Relaxed structures: In0.5Al0.5P/ZnSe on Ge(110)

Each layer is strained to the substrate's lattice, and an alloy is one quasirandom cell.

A superlattice of the two layers (Al16In16P32Se32Zn32), relaxed in r2SCAN:
128
Lattice="7.9903 0 0 0 11.3 0 0 0 32.0242" pbc="T T T"
P 1.999 4.168 0.933
P 2.105 9.876 0.92
P 5.993 4.125 0.952
In 4.014 5.629 1.104
In 7.973 5.633 1.06
P 5.877 9.802 1.053
Al 4.005 11.22 1.075
In 7.973 11.202 1.103
In 2.036 2.801 3.043
P 7.89 7.208 3.017
P 3.991 1.202 3.066
In 5.952 2.795 3.094
In 2.037 8.564 3.082
Al 5.96 8.551 3.071
P 0.002 1.328 3.183
P 4.104 7.093 3.165
P 2.1 4.374 5.026
Al 4.022 5.728 5.095
In 7.95 5.732 5.072
P 5.991 9.899 5.058
Al 4.024 11.262 5.091
Al 7.956 11.273 5.101
P 5.875 4.262 5.175
P 1.994 10.015 5.176
P 4.107 1.319 7.05
P 7.88 1.429 6.953
In 2.031 2.794 7.002
Al 5.959 2.798 7.031
P 3.993 7.197 6.954
Al 5.961 8.546 7.028
Al 2.025 8.553 7.032
P 7.988 7.307 7.051
P 5.988 4.139 8.964
In 4.026 5.728 9.039
In 7.95 5.726 9.028
P 2.101 9.906 8.959
Al 4.023 11.263 9.017
In 7.952 11.27 9.038
P 1.993 4.253 9.053
P 5.876 9.797 9.055
P 3.993 1.193 11.048
In 2.034 2.794 11.099
In 5.955 2.789 11.109
P 7.883 7.208 11.066
Al 5.959 8.546 11.088
In 2.034 8.558 11.112
P 0.001 1.308 11.191
P 4.108 7.088 11.184
P 2.097 4.396 13.06
Al 4.026 5.744 13.13
In 7.951 5.747 13.119
P 5.991 9.897 13.066
Al 4.024 11.269 13.084
Al 7.954 11.277 13.129
P 5.883 4.274 13.177
P 1.994 10.009 13.212
P 4.105 1.362 14.996
P 7.874 1.399 15.013
In 2.009 2.76 14.968
Al 5.971 2.79 15.003
P 3.993 7.163 15.03
Al 2.007 8.494 15.028
Al 5.98 8.482 14.986
P 7.988 7.238 15.154
Zn 4.013 0.052 16.912
Zn 7.965 0.055 16.908
Zn 4.002 5.757 16.895
Zn 7.976 5.756 16.947
Se 5.987 4.227 16.989
Se 2.001 9.895 17.03
Se 5.983 9.855 17.015
Se 1.994 4.311 17.107
Se 3.991 1.383 18.99
Se 7.989 1.379 18.99
Zn 1.994 2.803 19.039
Zn 5.991 2.795 19.006
Se 3.998 7.032 19.009
Se 7.983 7.039 19.046
Zn 1.997 8.44 19.025
Zn 5.988 8.439 19.034
Se 1.998 4.213 21.033
Se 5.992 4.208 21.002
Zn 3.996 5.625 21.008
Zn 7.988 5.623 21.029
Se 1.998 9.87 21.007
Se 5.99 9.876 21.011
Zn 0 11.284 21.001
Zn 3.993 11.288 21.005
Se 0.002 1.389 23.003
Se 3.998 1.387 23.016
Zn 2.002 2.8 23.024
Zn 5.994 2.801 23.007
Se 0 7.046 23.017
Se 3.999 7.043 23.002
Zn 2.001 8.457 23.007
Zn 5.993 8.461 23.013
Se 2.003 4.216 25.015
Se 5.996 4.213 25.005
Zn 0.002 5.627 25.008
Zn 4.001 5.629 24.999
Se 2.004 9.866 25.005
Se 5.997 9.863 25.019
Zn 0.003 11.275 25
Zn 4.003 11.28 25.022
Se 0.006 1.394 26.99
Se 4.003 1.389 27.029
Zn 2.006 2.801 27.011
Zn 5.998 2.803 27.008
Se 0.005 7.033 27.004
Se 4.003 7.036 26.996
Zn 2.004 8.445 26.998
Zn 6 8.451 27.024
Se 2.008 4.19 29.017
Se 5.996 4.191 29.017
Zn 0.007 5.605 28.99
Zn 4.003 5.599 28.972
Se 2.004 9.867 28.983
Se 6 9.862 29.023
Zn 0.006 11.265 28.969
Zn 4.004 11.258 29.018
Se 0.002 1.412 30.946
Se 0 7.129 30.913
Se 4.001 7.083 30.921
Se 4.006 1.333 31.078
Zn 2.015 2.833 31.074
Zn 5.985 2.828 31.069
Zn 2.023 8.539 31.052
Zn 5.973 8.546 31.112
